Relaxed structures: R-3c AlF3(0001) on R-3m Ba3V2O8(0001)

4 cells of AlF3(0001) on 3 of Ba3V2O8(0001), with [11-20] along [10-10]; the film is strained by +3.9% and +3.9% in the plane and −2.3% along its normal. The learned potential PET-MAD placed the film on the substrate, for up to three pairs of terminations. DFT then relaxed up to 6 Å on each side of the interface, with the rest of the substrate held and the rest of the film rigid, and the same atoms of each slab alone.

The interface (36 Al, 27 Ba, 108 F, 72 O and 18 V atoms), relaxed in r2SCAN+rVV10:
261
Lattice="0 9.9606 0 -8.6261 -4.9803 0 0 0 56" pbc="T T F"
Ba -5.745 -0.002 7.546
Ba -8.62 4.979 7.546
Ba -2.87 4.979 7.546
O -7.123 -2.504 8.009
O -2.897 0.064 7.995
O -7.234 2.442 8.005
O -1.483 2.442 8.005
O -4.248 2.477 8.009
O -5.773 5.044 7.995
O -0.022 5.044 7.995
O -4.359 7.423 8.005
O -1.373 7.457 8.009
V -2.875 1.658 8.596
V -5.75 6.638 8.596
V 0.001 6.638 8.596
O -5.752 -0.006 10.013
O -2.876 4.974 10.013
O -0.001 9.954 10.013
Ba -8.625 -1.654 10.086
Ba -2.874 -1.654 10.086
Ba -5.75 3.327 10.086
O -8.625 1.642 10.308
O -2.874 1.642 10.308
O -5.749 6.622 10.308
V -5.751 0 11.723
V 0 0 11.723
V -2.876 4.98 11.723
O -7.15 -0.808 12.29
O -4.352 -0.808 12.29
O -1.399 -0.808 12.29
O -5.751 1.616 12.29
O 0 1.615 12.29
O -7.227 4.173 12.29
O -4.274 4.173 12.29
O -1.476 4.173 12.29
O -2.875 6.596 12.29
Ba -5.751 -3.32 12.864
Ba -2.875 1.66 12.864
Ba 0 6.64 12.864
Ba -2.875 -1.66 14.496
Ba -5.751 3.32 14.496
Ba 0 3.32 14.496
O -7.227 -4.173 15.07
O -5.751 -1.615 15.07
O -7.15 0.808 15.07
O -4.352 0.808 15.07
O -1.399 0.808 15.07
O -2.875 3.365 15.07
O -4.274 5.788 15.07
O -1.476 5.788 15.07
O 0 8.345 15.07
V -5.751 0 15.653
V 0 0 15.653
V -2.875 4.98 15.653
O -2.875 -1.66 17.099
O -5.751 3.32 17.099
O 0 3.32 17.099
Ba -5.751 -3.32 17.228
Ba -2.875 1.66 17.228
Ba 0 6.64 17.228
O -5.751 0 17.357
O 0 0 17.357
O -2.875 4.98 17.357
V -2.875 -1.66 18.802
V -5.751 3.32 18.802
V 0 3.32 18.802
O -7.227 -2.468 19.385
O -4.274 -2.468 19.385
O -2.875 -0.045 19.385
O -7.15 2.512 19.385
O -4.352 2.512 19.385
O -1.399 2.512 19.385
O -5.751 4.936 19.385
O 0 4.936 19.385
O -1.476 7.493 19.385
Ba -5.751 0 19.96
Ba 0 0 19.96
Ba -2.875 4.98 19.96
Ba -5.751 -3.32 21.591
Ba -2.875 1.66 21.591
Ba 0 6.64 21.591
O -7.227 -0.852 22.165
O -4.274 -0.852 22.165
O -1.476 -0.852 22.165
O -5.751 1.705 22.165
O 0 1.705 22.165
O -7.15 4.128 22.165
O -4.352 4.128 22.165
O -1.399 4.128 22.165
O -2.875 6.685 22.165
V -2.876 -1.661 22.732
V -5.751 3.32 22.733
V 0.001 3.32 22.732
O -8.48 1.654 24.176
O -2.969 1.676 24.189
O -5.749 6.521 24.191
O -8.622 -1.682 24.44
Ba -5.755 0.064 24.367
O -5.736 3.317 24.443
Ba -2.931 4.944 24.369
Ba -8.601 4.98 24.366
O -2.876 8.288 24.439
V -8.61 1.658 25.881
V -2.893 1.656 25.9
V -5.758 6.624 25.898
O -5.721 -1.714 26.422
O -1.537 0.774 26.438
O -1.411 5.862 26.396
O -7.168 -4.069 26.529
O -4.298 0.918 26.546
O -2.792 3.247 26.505
O -8.608 3.256 26.476
O -4.399 5.814 26.546
O -7.272 0.836 26.567
Ba -8.602 -1.644 26.901
Ba -5.776 3.31 26.921
Ba -2.889 8.287 26.899
F -1.153 1.911 29.176
F -1.392 6.882 29.17
F -4.462 -1.324 29.466
F -4.449 3.644 29.516
F -7.186 -1.209 29.733
F -7.046 3.761 29.736
Al -5.71 -0.953 30.488
Al -5.639 4.051 30.599
Al -1.245 1.738 30.769
Al -1.245 6.717 30.76
F -1.712 0.233 31.471
F -6.504 0.341 31.511
F -1.679 5.218 31.506
F -8.414 -2.929 31.622
F -8.378 2.044 31.551
F -2.357 2.792 31.564
F -6.522 5.311 31.569
F -2.336 7.76 31.598
F -5.868 -2.251 31.703
F -4.19 -0.352 31.684
F -4.184 4.667 31.711
F -5.823 2.726 31.763
Al -6.935 -3.31 32.647
Al -2.784 -0.763 32.624
Al -6.928 1.65 32.631
Al -2.763 4.217 32.635
F -8.021 -4.381 33.633
F -8.031 0.582 33.598
F -1.255 3.817 33.606
F -1.265 8.825 33.608
F -7.394 -1.885 33.668
F -3.741 -1.857 33.678
F -3.03 0.678 33.669
F -5.564 1.242 33.724
F -7.424 3.073 33.656
F -3.74 3.13 33.679
F -3.016 5.659 33.674
F -5.546 6.251 33.707
Al -8.44 -0.815 34.675
Al -4.123 1.684 34.698
Al -8.444 4.165 34.671
Al -4.117 6.667 34.701
F -5.201 -2.262 35.708
F -6.998 -0.394 35.708
F -4.48 0.229 35.71
F -0.888 0.228 35.708
F -2.685 2.096 35.708
F -5.201 2.719 35.708
F -0.167 2.72 35.71
F -6.998 4.586 35.708
F -4.48 5.21 35.71
F -0.888 5.209 35.708
F -2.685 7.076 35.708
F -0.167 7.7 35.71
Al -5.56 -0.809 36.728
Al -1.247 1.682 36.728
Al -5.56 4.172 36.728
Al -1.247 6.662 36.728
F -8.433 -3.718 37.746
F -6.64 -1.85 37.745
F -4.12 -1.227 37.746
F -2.327 0.64 37.745
F -5.921 0.651 37.74
F -8.433 1.263 37.746
F -6.64 3.131 37.745
F -1.608 3.141 37.74
F -4.12 3.753 37.746
F -5.921 5.631 37.74
F -2.327 5.621 37.745
F -1.608 8.121 37.74
Al -6.998 -3.3 38.759
Al -2.685 -0.81 38.759
Al -6.998 1.68 38.759
Al -2.685 4.17 38.759
F -5.56 -2.885 39.77
F -8.076 -2.262 39.771
F -1.247 -0.394 39.77
F -7.355 0.229 39.773
F -3.763 0.228 39.771
F -5.56 2.096 39.77
F -8.076 2.719 39.771
F -3.042 2.72 39.773
F -1.247 4.586 39.77
F -7.355 5.21 39.773
F -3.763 5.209 39.771
F -3.042 7.7 39.773
Al -8.435 -0.808 40.791
Al -4.122 1.682 40.791
Al -8.435 4.172 40.791
Al -4.122 6.662 40.791
F -4.483 -1.839 41.802
F -6.995 -1.227 41.808
F -5.202 0.64 41.807
F -0.17 0.651 41.802
F -2.682 1.263 41.808
F -4.483 3.141 41.802
F -0.889 3.131 41.807
F -6.995 3.753 41.808
F -5.202 5.621 41.807
F -0.17 5.631 41.802
F -2.682 6.243 41.808
F -0.889 8.111 41.807
Al -5.547 -0.815 42.84
Al -1.253 1.684 42.815
Al -5.547 4.166 42.84
Al -1.253 6.664 42.815
F -8.441 -2.906 43.813
F -1.641 0.259 43.844
F -8.441 2.074 43.813
F -1.641 5.239 43.844
F -5.948 -2.261 43.853
F -4.113 -0.454 43.926
F -6.611 0.226 43.871
F -5.948 2.719 43.853
F -2.321 2.712 43.86
F -4.113 4.527 43.926
F -6.611 5.207 43.871
F -2.321 7.693 43.86
Al -7.049 -3.309 44.854
Al -2.586 -0.827 44.908
Al -7.049 1.671 44.854
Al -2.586 4.153 44.908
F -8.12 -4.301 45.895
F -7.415 -1.933 45.891
F -8.12 0.679 45.895
F -5.582 1.328 45.894
F -7.415 3.047 45.891
F -1.167 3.813 45.855
F -5.582 6.308 45.894
F -1.167 8.793 45.855
F -3.663 -1.835 46.014
F -3.038 0.589 46.004
F -3.663 3.145 46.014
F -3.038 5.569 46.004
Al -4.15 1.671 46.771
Al -4.15 6.651 46.771
Al -8.125 -0.737 46.995
Al -8.125 4.243 46.995
F -6.619 -0.384 47.658
F -6.619 4.597 47.658
F -0.509 3.908 48.255
F -0.509 8.889 48.255
F -4.165 1.698 48.385
F -4.165 6.678 48.385

The strained slab of R-3c AlF3(0001) alone (36 Al and 108 F atoms), relaxed in r2SCAN+rVV10:
144
Lattice="0 9.9606 0 -8.6261 -4.9803 0 0 0 33.6" pbc="T T F"
F -1.242 1.643 7.18
F -1.236 6.624 7.184
F -4.846 -0.659 7.33
F -4.817 4.174 7.331
F -7.383 -1.309 7.936
F -7.39 3.682 7.947
Al -5.876 -0.932 8.578
Al -5.871 4.027 8.579
Al -1.242 1.663 8.787
Al -1.237 6.646 8.791
F -1.73 0.191 9.547
F -2.344 2.747 9.555
F -1.723 5.173 9.551
F -6.568 5.272 9.645
F -2.344 7.725 9.557
F -8.432 -3.002 9.667
F -5.87 -2.331 9.694
F -4.223 -0.476 9.724
F -6.592 0.281 9.66
F -8.434 1.986 9.678
F -5.877 2.64 9.705
F -4.223 4.514 9.719
Al -6.956 -3.334 10.701
Al -2.8 -0.825 10.653
Al -6.962 1.642 10.714
Al -2.802 4.156 10.65
F -1.28 3.791 11.643
F -1.271 8.762 11.634
F -8.051 -4.39 11.698
F -7.403 -1.894 11.691
F -3.731 -1.924 11.717
F -8.062 0.595 11.709
F -3.061 0.609 11.707
F -7.407 3.083 11.696
F -3.735 3.056 11.715
F -3.059 5.589 11.708
F -5.574 1.238 11.761
F -5.572 6.226 11.755
Al -8.464 -0.847 12.716
Al -4.132 1.637 12.742
Al -8.464 4.135 12.715
Al -4.131 6.618 12.742
F -5.217 -2.303 13.748
F -7.014 -0.436 13.747
F -4.496 0.188 13.75
F -0.904 0.187 13.748
F -2.7 2.055 13.747
F -5.217 2.677 13.748
F -0.183 2.678 13.75
F -7.014 4.545 13.747
F -4.496 5.168 13.75
F -0.904 5.168 13.748
F -2.7 7.035 13.747
F -0.183 7.659 13.75
Al -5.576 -0.85 14.768
Al -1.263 1.641 14.768
Al -5.576 4.131 14.768
Al -1.263 6.621 14.768
F -8.449 -3.759 15.785
F -6.656 -1.891 15.784
F -4.136 -1.269 15.785
F -5.937 0.609 15.779
F -2.343 0.599 15.784
F -8.449 1.222 15.785
F -6.656 3.089 15.784
F -1.623 3.1 15.779
F -4.136 3.712 15.785
F -5.937 5.59 15.779
F -2.343 5.58 15.784
F -1.623 8.08 15.779
Al -7.014 -3.341 16.799
Al -2.701 -0.851 16.799
Al -7.014 1.639 16.799
Al -2.701 4.129 16.799
F -5.576 -2.926 17.81
F -8.092 -2.303 17.81
F -1.263 -0.436 17.81
F -7.371 0.188 17.812
F -3.779 0.187 17.81
F -5.576 2.055 17.81
F -8.092 2.677 17.81
F -3.058 2.678 17.812
F -1.263 4.545 17.81
F -7.371 5.168 17.812
F -3.779 5.168 17.81
F -3.058 7.659 17.812
Al -8.451 -0.85 18.831
Al -4.138 1.641 18.831
Al -8.451 4.131 18.831
Al -4.138 6.621 18.831
F -4.499 -1.881 19.842
F -7.011 -1.269 19.848
F -5.218 0.599 19.847
F -0.186 0.609 19.842
F -2.698 1.222 19.848
F -4.499 3.1 19.842
F -0.905 3.089 19.847
F -7.011 3.712 19.848
F -5.218 5.58 19.847
F -0.186 5.59 19.842
F -2.698 6.202 19.848
F -0.905 8.07 19.847
Al -5.563 -0.856 20.879
Al -1.268 1.643 20.854
Al -5.563 4.125 20.879
Al -1.268 6.623 20.854
F -8.456 -2.947 21.853
F -5.963 -2.302 21.893
F -6.627 0.185 21.911
F -1.657 0.218 21.883
F -8.456 2.033 21.853
F -5.963 2.678 21.893
F -2.337 2.671 21.899
F -6.627 5.165 21.911
F -1.657 5.198 21.883
F -2.337 7.651 21.899
F -4.129 -0.495 21.966
F -4.129 4.485 21.966
Al -7.065 -3.351 22.893
Al -2.602 -0.868 22.947
Al -7.065 1.63 22.893
Al -2.602 4.112 22.947
F -8.136 -4.343 23.935
F -7.431 -1.974 23.93
F -8.136 0.638 23.935
F -5.598 1.287 23.933
F -7.431 3.006 23.93
F -1.182 3.771 23.895
F -5.598 6.267 23.933
F -1.182 8.752 23.895
F -3.054 0.548 24.044
F -3.054 5.528 24.044
F -3.679 -1.876 24.053
F -3.679 3.104 24.053
Al -4.165 1.629 24.811
Al -4.165 6.61 24.811
Al -8.141 -0.778 25.035
Al -8.141 4.202 25.035
F -6.635 -0.425 25.697
F -6.635 4.555 25.697
F -0.525 3.867 26.294
F -0.525 8.847 26.294
F -4.181 1.657 26.424
F -4.181 6.637 26.424

The interface (36 Al, 27 Ba, 108 F, 72 O and 18 V atoms), relaxed in r2SCAN+rVV10:
261
Lattice="0 9.9606 0 -8.6261 -4.9803 0 0 0 57.6" pbc="T T F"
Ba -5.745 -0.002 7.299
Ba -8.62 4.979 7.299
Ba -2.87 4.979 7.299
O -2.897 0.064 7.747
O -5.773 5.044 7.747
O -0.022 5.044 7.747
O -7.123 -2.504 7.761
O -7.234 2.442 7.757
O -1.483 2.442 7.757
O -4.248 2.477 7.761
O -4.359 7.423 7.757
O -1.373 7.457 7.761
V -2.875 1.658 8.349
V -5.75 6.638 8.349
V 0.001 6.638 8.349
Ba -8.625 -1.654 9.838
Ba -2.874 -1.654 9.838
O -5.752 -0.006 9.765
Ba -5.75 3.327 9.838
O -2.876 4.974 9.765
O -0.001 9.954 9.765
O -8.625 1.642 10.06
O -2.874 1.642 10.06
O -5.749 6.622 10.06
V -5.751 0 11.476
V 0 0 11.476
V -2.876 4.98 11.476
O -7.15 -0.808 12.042
O -4.352 -0.808 12.042
O -1.399 -0.808 12.042
O -5.751 1.616 12.042
O 0 1.615 12.042
O -7.227 4.173 12.042
O -4.274 4.173 12.042
O -1.476 4.173 12.042
O -2.875 6.596 12.042
Ba -5.751 -3.32 12.617
Ba -2.875 1.66 12.617
Ba 0 6.64 12.617
Ba -2.875 -1.66 14.248
Ba -5.751 3.32 14.248
Ba 0 3.32 14.248
O -7.227 -4.173 14.823
O -5.751 -1.615 14.823
O -7.15 0.808 14.823
O -4.352 0.808 14.823
O -1.399 0.808 14.823
O -2.875 3.365 14.823
O -4.274 5.788 14.823
O -1.476 5.788 14.823
O 0 8.345 14.823
V -5.751 0 15.406
V 0 0 15.406
V -2.875 4.98 15.406
O -2.875 -1.66 16.851
O -5.751 3.32 16.851
O 0 3.32 16.851
Ba -5.751 -3.32 16.98
Ba -2.875 1.66 16.98
Ba 0 6.64 16.98
O -5.751 0 17.109
O 0 0 17.109
O -2.875 4.98 17.109
V -2.875 -1.66 18.554
V -5.751 3.32 18.554
V 0 3.32 18.554
O -7.227 -2.468 19.138
O -4.274 -2.468 19.138
O -2.875 -0.045 19.138
O -7.15 2.512 19.138
O -4.352 2.512 19.138
O -1.399 2.512 19.138
O -5.751 4.936 19.138
O 0 4.936 19.138
O -1.476 7.493 19.138
Ba -5.751 0 19.712
Ba 0 0 19.712
Ba -2.875 4.98 19.712
Ba -5.751 -3.32 21.343
Ba -2.875 1.66 21.343
Ba 0 6.64 21.343
O -7.227 -0.852 21.918
O -4.274 -0.852 21.918
O -1.476 -0.852 21.918
O -5.751 1.705 21.918
O 0 1.705 21.918
O -7.15 4.128 21.918
O -4.352 4.128 21.918
O -1.399 4.128 21.918
O -2.875 6.685 21.918
V -2.875 -1.66 22.488
V -5.751 3.321 22.484
V 0 3.32 22.484
O -5.78 -3.327 23.931
O -2.878 1.675 23.937
O -0.037 6.672 23.919
Ba -8.615 -4.973 24.12
Ba -5.726 -0.004 24.114
Ba -2.869 4.965 24.12
O -2.894 -1.651 24.199
O -5.75 3.323 24.192
O -0.01 3.319 24.193
V -5.75 6.637 25.644
V -0.006 6.652 25.629
V -2.868 1.659 25.651
O -5.683 -1.721 26.238
O -7.269 0.812 26.2
O -1.525 0.783 26.232
O -4.286 0.915 26.248
O -8.561 3.263 26.242
O -4.385 5.792 26.224
O -1.413 5.899 26.239
O -7.157 -4.07 26.262
O -2.796 3.254 26.262
Ba -2.877 -1.661 26.667
Ba -8.605 -1.631 26.656
Ba -5.754 3.308 26.654
F -0.488 2.122 29.213
F -4.933 4.314 29.239
Al -0.538 2.08 30.829
Al -4.834 4.537 30.838
F -2.428 -1.269 31.234
F -6.885 1.503 31.203
F -1.746 3.057 31.533
F -3.366 5.017 31.543
F -6.01 5.58 31.509
F -7.71 -2.485 31.602
F -0.875 0.589 31.59
F -0.845 5.453 31.646
F -5.2 -1.937 31.658
F -5.098 3.098 31.726
Al -6.203 -2.867 32.606
Al -1.966 -0.548 32.628
Al -6.29 1.976 32.65
Al -1.895 4.594 32.606
F -2.479 0.933 33.468
F -6.772 3.433 33.519
F -7.328 -4.031 33.579
F -4.873 1.541 33.599
F -3.038 3.457 33.592
F -0.535 9.051 33.578
F -6.674 -1.552 33.725
F -3.015 -1.524 33.699
F -7.33 0.936 33.661
F -0.563 4.025 33.709
F -2.362 5.933 33.702
F -4.86 6.517 33.685
Al -3.424 2.015 34.611
Al -7.731 4.517 34.625
Al -7.743 -0.494 34.673
Al -3.43 6.981 34.674
F -3.796 0.57 35.65
F -0.164 0.573 35.638
F -1.969 2.34 35.618
F -4.476 3.056 35.641
F -6.284 4.855 35.636
F -8.112 -1.923 35.718
F -4.495 -1.925 35.682
F -6.309 -0.084 35.708
F -8.125 3.071 35.652
F -3.799 5.542 35.707
F -0.169 5.552 35.676
F -1.994 7.387 35.706
Al -4.861 -0.487 36.698
Al -0.548 2.003 36.698
Al -4.861 4.493 36.698
Al -0.548 6.983 36.698
F -7.739 -3.393 37.712
F -5.94 -1.525 37.709
F -3.426 -0.903 37.712
F -5.221 0.966 37.709
F -1.627 0.965 37.709
F -7.739 1.587 37.712
F -5.94 3.456 37.709
F -0.908 3.456 37.709
F -3.426 4.077 37.712
F -5.221 5.946 37.709
F -1.627 5.946 37.709
F -0.908 8.437 37.709
Al -6.301 -2.977 38.73
Al -1.988 -0.487 38.73
Al -6.301 2.003 38.73
Al -1.988 4.493 38.73
F -4.859 -2.562 39.746
F -7.384 -1.935 39.741
F -0.546 -0.072 39.746
F -6.658 0.547 39.747
F -3.071 0.555 39.741
F -4.859 2.418 39.746
F -7.384 3.045 39.741
F -2.345 3.037 39.747
F -0.546 4.908 39.746
F -6.658 5.527 39.747
F -3.071 5.536 39.741
F -2.345 8.017 39.747
Al -7.737 -0.487 40.761
Al -3.424 2.003 40.761
Al -7.737 4.493 40.761
Al -3.424 6.983 40.761
F -8.097 -4.014 41.772
F -3.784 -1.524 41.772
F -6.302 -0.903 41.774
F -8.097 0.966 41.772
F -4.503 0.966 41.771
F -1.988 1.587 41.774
F -3.784 3.456 41.772
F -0.189 3.456 41.771
F -6.302 4.077 41.774
F -4.503 5.946 41.771
F -1.988 6.567 41.774
F -0.189 8.436 41.771
Al -4.863 -0.487 42.792
Al -0.55 2.003 42.792
Al -4.863 4.493 42.792
Al -0.55 6.984 42.792
F -7.761 -2.562 43.846
F -5.262 -1.932 43.828
F -3.427 -0.133 43.845
F -0.914 0.548 43.785
F -5.909 0.563 43.814
F -7.74 2.357 43.845
F -5.227 3.039 43.785
F -1.625 3.057 43.808
F -3.448 4.909 43.846
F -5.938 5.548 43.808
F -0.949 5.539 43.828
F -1.596 8.034 43.814
Al -6.329 -2.983 44.843
Al -1.955 -0.481 44.849
Al -6.268 2.009 44.849
Al -2.016 4.488 44.843
F -2.281 1.004 45.806
F -6.594 3.494 45.806
F -7.367 -4.02 45.889
F -2.94 -1.566 45.911
F -6.625 -1.5 45.902
F -7.253 0.925 45.911
F -4.829 1.623 45.852
F -3.054 3.45 45.889
F -0.573 4.063 45.854
F -2.312 5.971 45.902
F -4.886 6.553 45.854
F -0.516 9.094 45.852
Al -7.793 -0.498 46.822
Al -3.48 6.972 46.822
Al -3.399 1.924 46.912
Al -7.712 4.414 46.912
F -7.89 -2.034 47.871
F -1.923 2.588 47.919
F -6.236 5.078 47.919
F -3.577 5.437 47.871
F -0.162 0.52 47.972
F -3.57 0.633 47.953
F -4.475 3.01 47.972
F -7.883 3.123 47.953
F -4.077 -2.151 48.12
F -8.39 0.339 48.12
Al -0.49 2.039 48.681
Al -4.803 4.529 48.681
F -0.466 2.102 50.307
F -4.779 4.592 50.307

The strained slab of R-3c AlF3(0001) alone (36 Al and 108 F atoms), relaxed in r2SCAN+rVV10:
144
Lattice="0 9.9606 0 -8.6261 -4.9803 0 0 0 34.56" pbc="T T F"
F -0.512 1.982 6.748
F -4.783 4.444 6.754
Al -0.512 2.077 8.36
Al -4.815 4.561 8.365
F -2.375 -1.281 8.785
F -6.685 1.206 8.784
F -1.697 3.099 9.043
F -6.004 5.59 9.033
F -7.683 -2.463 9.12
F -3.368 5.01 9.132
F -5.162 -1.952 9.191
F -0.855 0.615 9.185
F -5.161 3.105 9.195
F -0.845 5.515 9.196
Al -6.185 -2.861 10.142
Al -1.871 4.611 10.148
Al -1.953 -0.545 10.183
Al -6.265 1.942 10.183
F -2.473 0.931 11.019
F -6.78 3.42 11.018
F -7.309 -4.026 11.118
F -4.84 1.574 11.134
F -3.002 3.445 11.121
F -0.53 9.048 11.134
F -3.011 -1.526 11.235
F -7.324 0.955 11.227
F -0.535 4.026 11.232
F -4.849 6.52 11.231
F -6.664 -1.541 11.251
F -2.344 5.933 11.256
Al -7.728 -0.49 12.219
Al -3.4 2.021 12.16
Al -7.712 4.511 12.157
Al -3.415 6.983 12.217
F -4.475 -1.926 13.228
F -6.29 -0.079 13.25
F -3.788 0.576 13.193
F -0.135 0.57 13.186
F -1.948 2.351 13.164
F -8.102 3.07 13.194
F -4.447 3.061 13.187
F -6.263 4.843 13.165
F -0.163 5.542 13.232
F -1.977 7.392 13.248
F -8.092 -1.922 13.261
F -3.781 5.549 13.257
Al -4.843 -0.486 14.239
Al -0.53 2.005 14.239
Al -4.843 4.495 14.239
Al -0.53 6.985 14.239
F -5.922 -1.523 15.25
F -1.609 0.967 15.25
F -5.922 3.457 15.25
F -1.609 5.947 15.25
F -7.721 -3.392 15.252
F -3.408 -0.902 15.252
F -5.203 0.968 15.25
F -7.721 1.589 15.252
F -0.89 3.458 15.25
F -3.408 4.079 15.252
F -5.203 5.948 15.25
F -0.89 8.438 15.25
Al -6.282 -2.976 16.27
Al -1.969 -0.485 16.27
Al -6.282 2.005 16.27
Al -1.969 4.495 16.27
F -4.84 -2.561 17.287
F -7.365 -1.933 17.282
F -0.527 -0.071 17.287
F -6.639 0.548 17.288
F -3.052 0.557 17.282
F -4.84 2.42 17.287
F -7.365 3.047 17.282
F -2.326 3.038 17.288
F -0.527 4.91 17.287
F -6.639 5.529 17.288
F -3.052 5.537 17.282
F -2.326 8.019 17.288
Al -7.718 -0.486 18.302
Al -3.405 2.005 18.302
Al -7.718 4.495 18.302
Al -3.405 6.985 18.302
F -8.078 -4.013 19.313
F -3.765 -1.523 19.313
F -6.283 -0.902 19.315
F -8.078 0.968 19.313
F -4.484 0.967 19.312
F -1.97 1.589 19.315
F -3.765 3.458 19.313
F -0.171 3.457 19.312
F -6.283 4.079 19.315
F -4.484 5.947 19.312
F -1.97 6.569 19.315
F -0.171 8.437 19.312
Al -4.845 -0.485 20.333
Al -0.531 2.005 20.333
Al -4.845 4.495 20.333
Al -0.531 6.985 20.333
F -0.895 0.55 21.325
F -5.208 3.04 21.325
F -1.607 3.059 21.349
F -5.92 5.549 21.349
F -7.743 -2.56 21.386
F -5.244 -1.93 21.368
F -3.409 -0.132 21.386
F -5.891 0.565 21.355
F -7.722 2.358 21.386
F -3.429 4.91 21.386
F -0.93 5.54 21.368
F -1.578 8.035 21.355
Al -6.311 -2.981 22.384
Al -1.937 -0.48 22.39
Al -6.25 2.01 22.39
Al -1.997 4.489 22.384
F -2.262 1.006 23.347
F -6.575 3.496 23.347
F -7.349 -4.019 23.43
F -6.606 -1.498 23.443
F -4.811 1.625 23.393
F -3.036 3.452 23.43
F -0.555 4.065 23.395
F -2.293 5.972 23.443
F -4.868 6.555 23.395
F -0.498 9.095 23.393
F -2.922 -1.564 23.452
F -7.235 0.926 23.452
Al -7.775 -0.497 24.362
Al -3.461 6.974 24.362
Al -3.381 1.926 24.453
Al -7.694 4.416 24.453
F -7.872 -2.032 25.412
F -3.559 5.438 25.412
F -0.144 0.522 25.513
F -3.551 0.634 25.494
F -1.905 2.589 25.46
F -4.457 3.012 25.513
F -7.864 3.124 25.494
F -6.218 5.08 25.46
F -4.059 -2.15 25.66
F -8.372 0.34 25.66
Al -0.471 2.04 26.221
Al -4.785 4.53 26.221
F -0.448 2.103 27.848
F -4.761 4.593 27.848
